Relaxed structures: Pm-3m KZnF3(100) on P63/mmc CuAlO2(10-10)

4 cells of KZnF3(100) on 2 of CuAlO2(10-10), with [011] along [1-210]; the film is strained by −0.7% and −1.0% in the plane and +0.9% along its normal. The learned potential PET-MAD placed the film on the substrate, for up to three pairs of terminations. DFT then relaxed up to 6 Å on each side of the interface, with the rest of the substrate held and the rest of the film rigid, and the same atoms of each slab alone.

The interface (32 Al, 32 Cu, 60 F, 20 K, 64 O and 20 Zn atoms), relaxed in r2SCAN+rVV10:
228
Lattice="5.667 0 0 0 11.297 0 0 0 53.76" pbc="T T F"
O 0 0.961 7.425
O 2.833 0.961 7.425
Cu 0 2.819 7.396
Cu 2.834 2.819 7.396
O 2.831 4.678 7.426
O 5.665 4.678 7.426
Al 1.416 0.203 8.243
Al 4.25 0.203 8.243
Al 1.415 5.437 8.242
Al 4.249 5.437 8.242
O 2.831 6.596 8.952
O 5.665 6.596 8.952
O 2.833 10.343 8.955
O 5.666 10.343 8.955
Cu 2.831 8.469 9.053
Cu 5.665 8.469 9.053
O 1.417 0.965 9.931
O 4.251 0.965 9.931
Cu 1.416 2.822 9.928
Cu 4.249 2.822 9.928
O 1.416 4.679 9.931
O 4.249 4.679 9.931
Al 2.833 5.67 10.689
Al 5.666 5.67 10.689
Al 0 11.273 10.69
Al 2.833 11.273 10.69
O 1.416 6.624 11.502
O 4.25 6.624 11.502
Cu 1.418 8.472 11.494
Cu 4.251 8.472 11.494
O 1.417 10.319 11.503
O 4.251 10.319 11.503
O 0 0.956 12.335
O 2.834 0.956 12.335
Cu 0.001 2.824 12.331
Cu 2.834 2.824 12.331
O 2.833 4.691 12.334
O 5.666 4.691 12.334
Al 1.417 0 13.152
Al 4.25 0 13.152
Al 1.417 5.649 13.152
Al 4.25 5.649 13.152
O 0 6.611 13.97
O 2.834 6.611 13.97
Cu 0 8.473 13.97
Cu 2.834 8.473 13.97
O 0 10.334 13.97
O 2.834 10.334 13.97
O 1.417 0.963 14.787
O 4.25 0.963 14.787
Cu 1.417 2.824 14.787
Cu 4.25 2.824 14.787
O 1.417 4.686 14.787
O 4.25 4.686 14.787
Al 0 0 15.605
Al 2.834 0 15.605
Al 0 5.649 15.605
Al 2.834 5.649 15.605
O 1.417 6.611 16.423
O 4.25 6.611 16.423
Cu 1.417 8.473 16.423
Cu 4.25 8.473 16.423
O 1.417 10.334 16.423
O 4.25 10.334 16.423
O 0 0.963 17.241
O 2.834 0.963 17.241
Cu 0 2.824 17.241
Cu 2.834 2.824 17.241
O 0 4.686 17.241
O 2.834 4.686 17.241
Al 1.417 0 18.059
Al 4.25 0 18.059
Al 1.417 5.649 18.059
Al 4.25 5.649 18.059
O 0 6.611 18.877
O 2.834 6.611 18.877
Cu 0 8.473 18.877
Cu 2.834 8.473 18.877
O 0 10.334 18.877
O 2.834 10.334 18.877
O 1.417 0.963 19.695
O 4.25 0.963 19.695
Cu 1.417 2.824 19.695
Cu 4.25 2.824 19.695
O 1.417 4.686 19.695
O 4.25 4.686 19.695
Al 0 0 20.513
Al 2.834 0 20.513
Al 0 5.649 20.513
Al 2.834 5.649 20.513
O 1.417 6.614 21.334
O 4.25 6.608 21.338
Cu 1.417 8.473 21.328
Cu 4.25 8.471 21.332
O 1.417 10.33 21.324
O 4.25 10.33 21.325
O 0.001 0.966 22.146
O 2.833 0.966 22.146
Cu 2.838 2.819 22.129
Cu 5.662 2.82 22.129
O 0.005 4.676 22.147
O 2.829 4.676 22.147
Al 4.25 5.627 22.982
Al 1.417 5.651 22.972
Al 1.417 11.285 22.974
Al 4.251 11.294 22.983
Cu 2.85 8.463 23.74
Cu 5.652 8.463 23.74
O 2.838 6.592 23.795
O 5.664 6.592 23.795
O 2.837 10.329 23.765
O 5.664 10.329 23.765
Cu 1.417 2.818 24.487
Cu 4.251 2.791 24.519
O 4.251 0.944 24.628
O 1.417 0.988 24.602
O 4.251 4.642 24.602
O 1.417 4.661 24.62
Al 0.013 5.62 25.461
Al 2.822 5.62 25.461
Al 0.022 11.275 25.474
Al 2.812 11.275 25.474
Cu 1.417 8.484 25.922
Cu 4.251 8.352 26.006
O 1.417 10.309 26.136
O 1.417 6.609 26.225
O 4.251 10.28 26.184
O 4.251 6.467 26.287
F 0.01 1.179 26.926
F 2.824 1.179 26.927
F 0.017 4.265 26.901
F 2.818 4.265 26.901
Zn 1.417 2.649 27.076
Zn 4.251 5.348 28.019
Zn 4.252 10.13 28.049
Zn 1.418 7.507 28.167
F 0.045 8.974 28.48
F 2.791 8.974 28.479
F 0.042 6.272 28.815
F 2.795 6.272 28.815
F 1.417 2.502 29.018
K 4.254 2.065 29.195
F 4.251 10.841 29.877
F 4.252 4.468 30.016
K 1.418 10.51 30.037
K 1.419 4.804 30.279
F 1.418 7.839 30.32
K 4.252 7.751 30.343
F 0.032 0.695 31.968
F 2.803 0.692 31.97
Zn 4.252 4.822 32.038
F 0.031 3.433 32.149
F 2.807 3.431 32.149
Zn 4.252 10.618 32.069
Zn 1.419 2.062 32.184
F 2.857 6.252 32.177
F 5.647 6.253 32.177
Zn 1.419 7.719 32.187
F 2.856 9.22 32.182
F 5.65 9.222 32.182
F 1.419 2.071 34.151
K 4.253 2.071 34.151
K 1.419 4.895 34.151
F 4.253 4.895 34.151
F 1.419 7.719 34.151
K 4.253 7.719 34.151
K 1.419 10.544 34.151
F 4.253 10.544 34.151
F 0.002 0.659 36.186
F 2.836 0.659 36.186
Zn 1.419 2.071 36.186
F 0.002 3.483 36.186
F 2.836 3.483 36.186
Zn 4.253 4.895 36.186
F 0.002 6.307 36.186
F 2.836 6.307 36.186
Zn 1.419 7.719 36.186
F 0.002 9.132 36.186
F 2.836 9.132 36.186
Zn 4.253 10.544 36.186
F 1.419 2.071 38.221
K 4.253 2.071 38.221
K 1.419 4.895 38.221
F 4.253 4.895 38.221
F 1.419 7.719 38.221
K 4.253 7.719 38.221
K 1.419 10.544 38.221
F 4.253 10.544 38.221
F 0.002 0.659 40.256
F 2.836 0.659 40.256
Zn 1.419 2.071 40.256
F 0.002 3.483 40.256
F 2.836 3.483 40.256
Zn 4.253 4.895 40.256
F 0.002 6.307 40.256
F 2.836 6.307 40.256
Zn 1.419 7.719 40.256
F 0.002 9.132 40.256
F 2.836 9.132 40.256
Zn 4.253 10.544 40.256
F 1.419 2.071 42.284
K 4.251 2.07 42.253
K 1.418 4.894 42.253
F 4.252 4.896 42.284
F 1.419 7.72 42.284
K 4.251 7.718 42.253
K 1.418 10.542 42.253
F 4.252 10.544 42.284
F 0.003 0.659 44.286
F 2.836 0.66 44.286
Zn 1.417 2.071 44.327
F 0.002 3.484 44.286
F 2.836 3.483 44.286
Zn 4.251 4.896 44.327
F 0.003 6.307 44.286
F 2.836 6.309 44.286
Zn 1.417 7.72 44.327
F 0.002 9.133 44.286
F 2.836 9.132 44.286
Zn 4.251 10.544 44.327
K 4.252 2.074 46.179
K 1.419 4.898 46.179
K 4.252 7.722 46.179
K 1.419 10.546 46.179
F 1.416 2.072 46.333
F 4.249 4.896 46.333
F 1.416 7.721 46.333
F 4.249 10.545 46.333

The strained slab of Pm-3m KZnF3(100) alone (60 F, 20 K and 20 Zn atoms), relaxed in r2SCAN+rVV10:
100
Lattice="5.667 0 0 0 11.297 0 0 0 32" pbc="T T F"
F 0.006 3.483 6.85
F 2.839 3.483 6.85
F 0.006 9.131 6.848
F 2.839 9.131 6.848
F 0.005 0.659 6.851
F 2.839 0.658 6.85
Zn 1.423 2.07 6.934
Zn 4.256 4.894 6.934
F 0.005 6.307 6.85
F 2.839 6.306 6.851
Zn 1.423 7.719 6.934
Zn 4.256 10.542 6.934
F 1.423 2.07 8.922
K 4.256 2.071 8.86
K 1.423 4.894 8.862
F 4.256 4.893 8.922
F 1.423 7.719 8.922
K 4.256 7.718 8.863
K 1.423 10.543 8.861
F 4.256 10.54 8.922
F 0.008 0.654 10.937
F 2.842 0.658 10.937
F 0.004 3.478 10.938
F 2.838 3.482 10.937
F 0.009 6.303 10.937
F 2.842 6.307 10.936
F 0.004 9.127 10.938
F 2.838 9.131 10.938
Zn 1.423 2.068 10.952
Zn 4.257 4.892 10.952
Zn 1.423 7.717 10.952
Zn 4.257 10.541 10.952
F 1.424 2.067 12.97
K 4.257 2.067 12.97
K 1.424 4.892 12.97
F 4.257 4.892 12.97
F 1.424 7.716 12.97
K 4.257 7.716 12.97
K 1.424 10.54 12.97
F 4.257 10.54 12.97
F 0.007 0.655 15.005
F 2.841 0.655 15.005
Zn 1.424 2.067 15.005
F 0.007 3.479 15.005
F 2.841 3.479 15.005
Zn 4.257 4.892 15.005
F 0.007 6.304 15.005
F 2.841 6.304 15.005
Zn 1.424 7.716 15.005
F 0.007 9.128 15.005
F 2.841 9.128 15.005
Zn 4.257 10.54 15.005
F 1.424 2.067 17.04
K 4.257 2.067 17.04
K 1.424 4.892 17.04
F 4.257 4.892 17.04
F 1.424 7.716 17.04
K 4.257 7.716 17.04
K 1.424 10.54 17.04
F 4.257 10.54 17.04
F 0.007 0.655 19.075
F 2.841 0.655 19.075
Zn 1.424 2.067 19.075
F 0.007 3.479 19.075
F 2.841 3.479 19.075
Zn 4.257 4.892 19.075
F 0.007 6.304 19.075
F 2.841 6.304 19.075
Zn 1.424 7.716 19.075
F 0.007 9.128 19.075
F 2.841 9.128 19.075
Zn 4.257 10.54 19.075
F 1.423 2.068 21.103
K 4.256 2.066 21.072
K 1.422 4.89 21.072
F 4.257 4.892 21.103
F 1.423 7.716 21.103
K 4.256 7.715 21.072
K 1.422 10.539 21.072
F 4.257 10.541 21.103
F 0.007 0.655 23.105
F 2.84 0.657 23.105
Zn 1.422 2.068 23.146
F 0.007 3.481 23.105
F 2.841 3.48 23.105
Zn 4.255 4.892 23.146
F 0.007 6.304 23.105
F 2.84 6.305 23.105
Zn 1.422 7.716 23.146
F 0.007 9.129 23.105
F 2.841 9.128 23.105
Zn 4.255 10.54 23.146
K 4.257 2.07 24.998
K 1.423 4.894 24.998
K 4.257 7.719 24.998
K 1.423 10.543 24.998
F 1.42 2.069 25.152
F 4.254 4.893 25.152
F 1.42 7.717 25.152
F 4.254 10.541 25.152

The interface (32 Al, 32 Cu, 60 F, 20 K, 64 O and 20 Zn atoms), relaxed in r2SCAN+rVV10:
228
Lattice="5.667 0 0 0 11.297 0 0 0 53.76" pbc="T T F"
O 0 0.961 7.147
O 2.833 0.961 7.147
Cu 0 2.819 7.118
Cu 2.834 2.819 7.118
O 2.831 4.678 7.149
O 5.665 4.678 7.149
Al 1.416 0.203 7.966
Al 4.25 0.203 7.966
Al 1.415 5.437 7.965
Al 4.249 5.437 7.965
O 2.831 6.596 8.675
O 5.665 6.596 8.675
O 2.833 10.343 8.678
O 5.666 10.343 8.678
Cu 2.831 8.469 8.775
Cu 5.665 8.469 8.775
O 1.417 0.965 9.653
O 4.251 0.965 9.653
Cu 1.416 2.822 9.651
Cu 4.249 2.822 9.651
O 1.416 4.679 9.654
O 4.249 4.679 9.654
Al 2.833 5.67 10.412
Al 5.666 5.67 10.412
Al 0 11.273 10.412
Al 2.833 11.273 10.412
O 1.416 6.624 11.225
O 4.25 6.624 11.225
Cu 1.418 8.472 11.216
Cu 4.251 8.472 11.216
O 1.417 10.319 11.226
O 4.251 10.319 11.226
O 0 0.956 12.057
O 2.834 0.956 12.057
Cu 0.001 2.824 12.054
Cu 2.834 2.824 12.054
O 2.833 4.691 12.057
O 5.666 4.691 12.057
Al 1.417 0 12.874
Al 4.25 0 12.874
Al 1.417 5.649 12.874
Al 4.25 5.649 12.874
O 0 6.611 13.692
O 2.834 6.611 13.692
Cu 0 8.473 13.692
Cu 2.834 8.473 13.692
O 0 10.334 13.692
O 2.834 10.334 13.692
O 1.417 0.963 14.51
O 4.25 0.963 14.51
Cu 1.417 2.824 14.51
Cu 4.25 2.824 14.51
O 1.417 4.686 14.51
O 4.25 4.686 14.51
Al 0 0 15.328
Al 2.834 0 15.328
Al 0 5.649 15.328
Al 2.834 5.649 15.328
O 1.417 6.611 16.146
O 4.25 6.611 16.146
Cu 1.417 8.473 16.146
Cu 4.25 8.473 16.146
O 1.417 10.334 16.146
O 4.25 10.334 16.146
O 0 0.963 16.964
O 2.834 0.963 16.964
Cu 0 2.824 16.964
Cu 2.834 2.824 16.964
O 0 4.686 16.964
O 2.834 4.686 16.964
Al 1.417 0 17.782
Al 4.25 0 17.782
Al 1.417 5.649 17.782
Al 4.25 5.649 17.782
O 0 6.611 18.6
O 2.834 6.611 18.6
Cu 0 8.473 18.6
Cu 2.834 8.473 18.6
O 0 10.334 18.6
O 2.834 10.334 18.6
O 1.417 0.963 19.418
O 4.25 0.963 19.418
Cu 1.417 2.824 19.418
Cu 4.25 2.824 19.418
O 1.417 4.686 19.418
O 4.25 4.686 19.418
Al 0 0 20.236
Al 2.834 0 20.236
Al 0 5.649 20.236
Al 2.834 5.649 20.236
O 1.419 6.604 21.053
O 4.248 6.604 21.053
Cu 1.42 8.474 21.06
Cu 4.247 8.474 21.06
O 1.419 10.343 21.056
O 4.248 10.343 21.055
O 0 0.98 21.885
O 2.834 0.979 21.885
Cu 0 2.826 21.887
Cu 2.834 2.826 21.89
O 0 4.671 21.885
O 2.834 4.673 21.886
Al 1.422 0.029 22.699
Al 4.245 0.029 22.699
Al 1.422 5.626 22.696
Al 4.245 5.625 22.696
O 0 6.616 23.438
O 0 10.335 23.445
O 2.834 6.617 23.468
Cu 0 8.476 23.453
Cu 2.834 8.479 23.483
O 2.834 10.341 23.477
Cu 1.417 2.83 24.331
Cu 4.25 2.83 24.332
O 1.416 0.962 24.429
O 4.251 0.962 24.428
O 1.419 4.698 24.427
O 4.248 4.698 24.427
Al 0 5.845 25.098
Al 0 11.104 25.104
Al 2.834 5.871 25.166
Al 2.834 11.104 25.173
O 1.39 6.623 25.941
O 4.277 6.621 25.944
Cu 1.342 8.482 25.922
Cu 4.329 8.482 25.935
O 1.396 10.343 25.956
O 4.271 10.346 25.959
F 2.816 0.323 28.333
F 5.647 3.033 28.299
F 5.643 8.637 28.325
F 2.817 5.705 28.375
K 5.646 0.146 28.492
K 2.813 3.024 28.526
K 5.647 5.882 28.505
K 2.813 8.702 28.605
Zn 2.813 0.221 30.337
Zn 5.647 3.023 30.327
F 1.388 1.613 30.396
F 4.24 1.612 30.397
F 1.388 4.425 30.426
F 4.239 4.425 30.427
Zn 2.814 5.826 30.352
F 1.403 7.263 30.388
F 4.224 7.263 30.391
Zn 5.646 8.666 30.353
F 1.395 10.089 30.372
F 4.23 10.088 30.374
F 2.813 0.191 32.379
K 5.647 0.211 32.415
K 2.814 3.022 32.421
F 5.647 3.01 32.392
K 5.647 5.834 32.418
F 2.813 5.858 32.388
K 2.813 8.671 32.426
F 5.648 8.677 32.382
Zn 2.813 0.198 34.412
F 1.397 1.61 34.412
F 4.23 1.61 34.412
Zn 5.647 3.022 34.412
F 1.397 4.434 34.412
F 4.23 4.434 34.412
Zn 2.813 5.846 34.412
F 1.397 7.259 34.412
F 4.23 7.259 34.412
Zn 5.647 8.671 34.412
F 1.397 10.083 34.412
F 4.23 10.083 34.412
F 2.813 0.198 36.447
K 5.647 0.198 36.447
K 2.813 3.022 36.447
F 5.647 3.022 36.447
F 2.813 5.846 36.447
K 5.647 5.846 36.447
K 2.813 8.671 36.447
F 5.647 8.671 36.447
Zn 2.813 0.198 38.482
F 1.397 1.61 38.482
F 4.23 1.61 38.482
Zn 5.647 3.022 38.482
F 1.397 4.434 38.482
F 4.23 4.434 38.482
Zn 2.813 5.846 38.482
F 1.397 7.259 38.482
F 4.23 7.259 38.482
Zn 5.647 8.671 38.482
F 1.397 10.083 38.482
F 4.23 10.083 38.482
F 2.813 0.198 40.517
K 5.647 0.198 40.517
K 2.813 3.022 40.517
F 5.647 3.022 40.517
F 2.813 5.846 40.517
K 5.647 5.846 40.517
K 2.813 8.671 40.517
F 5.647 8.671 40.517
Zn 2.812 0.199 42.539
F 1.395 1.612 42.545
F 4.23 1.609 42.544
Zn 5.645 3.023 42.539
F 1.396 4.434 42.544
F 4.229 4.437 42.545
Zn 2.812 5.847 42.539
F 1.395 7.261 42.545
F 4.23 7.258 42.544
Zn 5.645 8.671 42.539
F 1.396 10.082 42.544
F 4.229 10.085 42.545
F 2.812 0.199 44.566
K 5.645 0.199 44.631
K 2.812 3.024 44.631
F 5.646 3.023 44.566
F 2.812 5.847 44.566
K 5.645 5.848 44.631
K 2.812 8.672 44.631
F 5.646 8.671 44.566
Zn 2.811 0.201 46.562
F 1.393 1.613 46.633
F 4.228 1.614 46.634
Zn 5.644 3.025 46.562
F 1.394 4.438 46.634
F 4.227 4.437 46.633
Zn 2.811 5.849 46.562
F 1.393 7.261 46.633
F 4.228 7.262 46.634
Zn 5.644 8.674 46.562
F 1.394 10.086 46.634
F 4.227 10.086 46.633

The strained slab of Pm-3m KZnF3(100) alone (60 F, 20 K and 20 Zn atoms), relaxed in r2SCAN+rVV10:
100
Lattice="5.667 0 0 0 11.297 0 0 0 32" pbc="T T F"
F 2.811 0.201 6.851
F 5.644 3.026 6.851
F 2.811 5.85 6.851
F 5.644 8.674 6.851
K 5.646 0.202 7.006
K 2.812 3.026 7.006
K 5.646 5.851 7.006
K 2.812 8.675 7.006
Zn 2.812 0.2 8.856
F 1.396 1.613 8.899
F 4.23 1.612 8.899
Zn 5.645 3.025 8.856
F 1.397 4.436 8.899
F 4.229 4.438 8.899
Zn 2.812 5.849 8.856
F 1.396 7.262 8.899
F 4.23 7.26 8.899
Zn 5.645 8.673 8.856
F 1.397 10.084 8.899
F 4.229 10.086 8.899
F 2.813 0.2 10.899
K 5.647 0.2 10.93
K 2.814 3.025 10.93
F 5.646 3.024 10.899
F 2.813 5.849 10.899
K 5.647 5.849 10.93
K 2.814 8.673 10.93
F 5.646 8.673 10.899
Zn 2.813 0.2 12.928
F 1.397 1.612 12.928
F 4.23 1.612 12.928
Zn 5.647 3.024 12.928
F 1.397 4.436 12.928
F 4.23 4.436 12.928
Zn 2.813 5.848 12.928
F 1.397 7.261 12.928
F 4.23 7.261 12.928
Zn 5.647 8.673 12.928
F 1.397 10.085 12.928
F 4.23 10.085 12.928
F 2.813 0.2 14.963
K 5.647 0.2 14.963
K 2.813 3.024 14.963
F 5.647 3.024 14.963
F 2.813 5.848 14.963
K 5.647 5.848 14.963
K 2.813 8.673 14.963
F 5.647 8.673 14.963
Zn 2.813 0.2 16.998
F 1.397 1.612 16.998
F 4.23 1.612 16.998
Zn 5.647 3.024 16.998
F 1.397 4.436 16.998
F 4.23 4.436 16.998
Zn 2.813 5.848 16.998
F 1.397 7.261 16.998
F 4.23 7.261 16.998
Zn 5.647 8.673 16.998
F 1.397 10.085 16.998
F 4.23 10.085 16.998
F 2.813 0.2 19.033
K 5.647 0.2 19.033
K 2.813 3.024 19.033
F 5.647 3.024 19.033
F 2.813 5.848 19.033
K 5.647 5.848 19.033
K 2.813 8.673 19.033
F 5.647 8.673 19.033
Zn 2.812 0.2 21.054
F 1.395 1.614 21.06
F 4.23 1.611 21.06
Zn 5.645 3.025 21.054
F 1.396 4.436 21.06
F 4.229 4.439 21.06
Zn 2.812 5.849 21.054
F 1.395 7.263 21.06
F 4.23 7.26 21.06
Zn 5.645 8.673 21.054
F 1.396 10.084 21.06
F 4.229 10.087 21.06
F 2.812 0.201 23.082
K 5.645 0.201 23.147
K 2.812 3.026 23.147
F 5.646 3.025 23.082
F 2.812 5.849 23.082
K 5.645 5.85 23.147
K 2.812 8.674 23.147
F 5.646 8.673 23.082
Zn 2.811 0.203 25.077
F 1.393 1.615 25.149
F 4.228 1.616 25.149
Zn 5.644 3.027 25.077
F 1.394 4.44 25.149
F 4.227 4.439 25.149
Zn 2.811 5.851 25.077
F 1.393 7.263 25.149
F 4.228 7.264 25.149
Zn 5.644 8.675 25.077
F 1.394 10.088 25.149
F 4.227 10.088 25.149
